Relaxed crystal structures

BaTiSeS2 (C2221), relaxed in HSE06:
{"group": "C222_1", "cell": {"a": 6.863, "b": 11.993, "c": 5.897}, "sites": [["Ba", "4b", 0, 0.1685, 0.25], ["Ti", "4a", 0.5399, 0, 0], ["Se", "4b", 0, 0.6741, 0.25], ["S", "8c", 0.2457, 0.4249, 0.2608]]}

BaTiS3 (C2221), relaxed in HSE06:
{"group": "C222_1", "cell": {"a": 6.795, "b": 11.724, "c": 5.819}, "sites": [["Ba", "4b", 0, 0.1699, 0.25], ["Ti", "4a", 0.5406, 0, 0], ["S", "4b", 0, 0.6623, 0.25], ["S", "8c", 0.2484, 0.4177, 0.2598]]}

TiS3 (P21/m), relaxed in HSE06:
{"group": "P2_1/m", "cell": {"a": 5.004, "b": 3.397, "c": 9.488, "beta": 96.64}, "sites": [["Ti", "2e", 0.2809, 0.25, 0.6407], ["S", "2e", 0.76, 0.25, 0.5457], ["S", "2e", 0.4823, 0.25, 0.2013], ["S", "2e", 0.8873, 0.25, 0.2019]]}

TiSeS2 (P21/m), relaxed in HSE06:
{"group": "P2_1/m", "cell": {"a": 5.022, "b": 3.451, "c": 9.973, "beta": 100.95}, "sites": [["Ti", "2e", 0.3016, 0.25, 0.6355], ["S", "2e", 0.7623, 0.25, 0.5422], ["Se", "2e", 0.4265, 0.25, 0.1903], ["S", "2e", 0.8671, 0.25, 0.2253]]}

Ti2SeS5 (Pm), relaxed in HSE06:
{"group": "Pm", "cell": {"a": 5.013, "b": 3.424, "c": 9.723, "beta": 97.4}, "sites": [["Ti", "1a", 0.291, 0, 0.638], ["Ti", "1b", 0.7217, 0.5, 0.3628], ["S", "1a", 0.7661, 0, 0.5439], ["S", "1b", 0.2475, 0.5, 0.4565], ["Se", "1b", 0.5422, 0.5, 0.8155], ["S", "1b", 0.1052, 0.5, 0.78], ["S", "1a", 0.4817, 0, 0.2092], ["S", "1a", 0.8859, 0, 0.2093]]}

TiS2 (Fd-3m), relaxed in HSE06:
{"group": "Fd-3m", "origin": 2, "cell": {"a": 9.793}, "sites": [["Ti", "16d", 0.5, 0.5, 0.5], ["S", "32e", 0.253, 0.253, 0.253]]}

BaSe3 (P-421m), relaxed in HSE06:
{"group": "P-42_1m", "cell": {"a": 7.335, "c": 4.279}, "sites": [["Ba", "2a", 0, 0, 0], ["Se", "2c", 0, 0.5, 0.1788], ["Se", "4e", 0.1906, 0.6906, 0.4826]]}

BaSe2 (I4/mcm), relaxed in HSE06:
{"group": "I4/mcm", "cell": {"a": 6.659, "c": 8.561}, "sites": [["Ba", "4a", 0, 0, 0.25], ["Se", "8h", 0.1269, 0.6269, 0]]}
